Relaxed structures: Cu3Sn with Zn on 6 of 30 Cu sites

The cell and atoms relaxed within their starting symmetry. The learned potential PET-MAD chose the sites of any additives.

The crystal (Cu24Sn10Zn6), relaxed in r2SCAN:
{"group": "Pm", "cell": {"a": 5.62, "b": 4.245, "c": 24.729, "beta": 96.53}, "sites": [["Cu", "1a", 0.0193, 0, 0.5669], ["Cu", "1a", 0.0407, 0, 0.0671], ["Cu", "1a", 0.1175, 0, 0.7642], ["Cu", "1a", 0.1331, 0, 0.2648], ["Cu", "1a", 0.2286, 0, 0.9697], ["Cu", "1a", 0.3332, 0, 0.1729], ["Cu", "1a", 0.4476, 0, 0.3678], ["Cu", "1a", 0.5478, 0, 0.5672], ["Cu", "1a", 0.6505, 0, 0.7652], ["Cu", "1a", 0.84, 0, 0.1751], ["Cu", "1a", 0.919, 0, 0.3681], ["Cu", "1b", 0.0596, 0.5, 0.6286], ["Cu", "1b", 0.1606, 0.5, 0.8267], ["Cu", "1b", 0.3514, 0.5, 0.2378], ["Cu", "1b", 0.469, 0.5, 0.4308], ["Cu", "1b", 0.5684, 0.5, 0.629], ["Cu", "1b", 0.6685, 0.5, 0.829], ["Cu", "1b", 0.6699, 0.5, 0.3403], ["Cu", "1b", 0.7683, 0.5, 0.5374], ["Cu", "1b", 0.7737, 0.5, 0.0327], ["Cu", "1b", 0.8676, 0.5, 0.7367], ["Cu", "1b", 0.8844, 0.5, 0.2386], ["Cu", "1b", 0.9611, 0.5, 0.4311], ["Cu", "1b", 0.9615, 0.5, 0.9359], ["Sn", "1a", 0.5384, 0, 0.0735], ["Sn", "1a", 0.6333, 0, 0.2697], ["Sn", "1a", 0.7332, 0, 0.4678], ["Sn", "1a", 0.8331, 0, 0.6662], ["Sn", "1a", 0.9373, 0, 0.8652], ["Sn", "1b", 0.0646, 0.5, 0.1376], ["Sn", "1b", 0.1674, 0.5, 0.336], ["Sn", "1b", 0.2664, 0.5, 0.5326], ["Sn", "1b", 0.3675, 0.5, 0.7312], ["Sn", "1b", 0.4635, 0.5, 0.9288], ["Zn", "1a", 0.2253, 0, 0.4517], ["Zn", "1a", 0.3245, 0, 0.6505], ["Zn", "1a", 0.4236, 0, 0.8463], ["Zn", "1a", 0.7798, 0, 0.9756], ["Zn", "1b", 0.223, 0.5, 0.0271], ["Zn", "1b", 0.5779, 0.5, 0.1565]]}
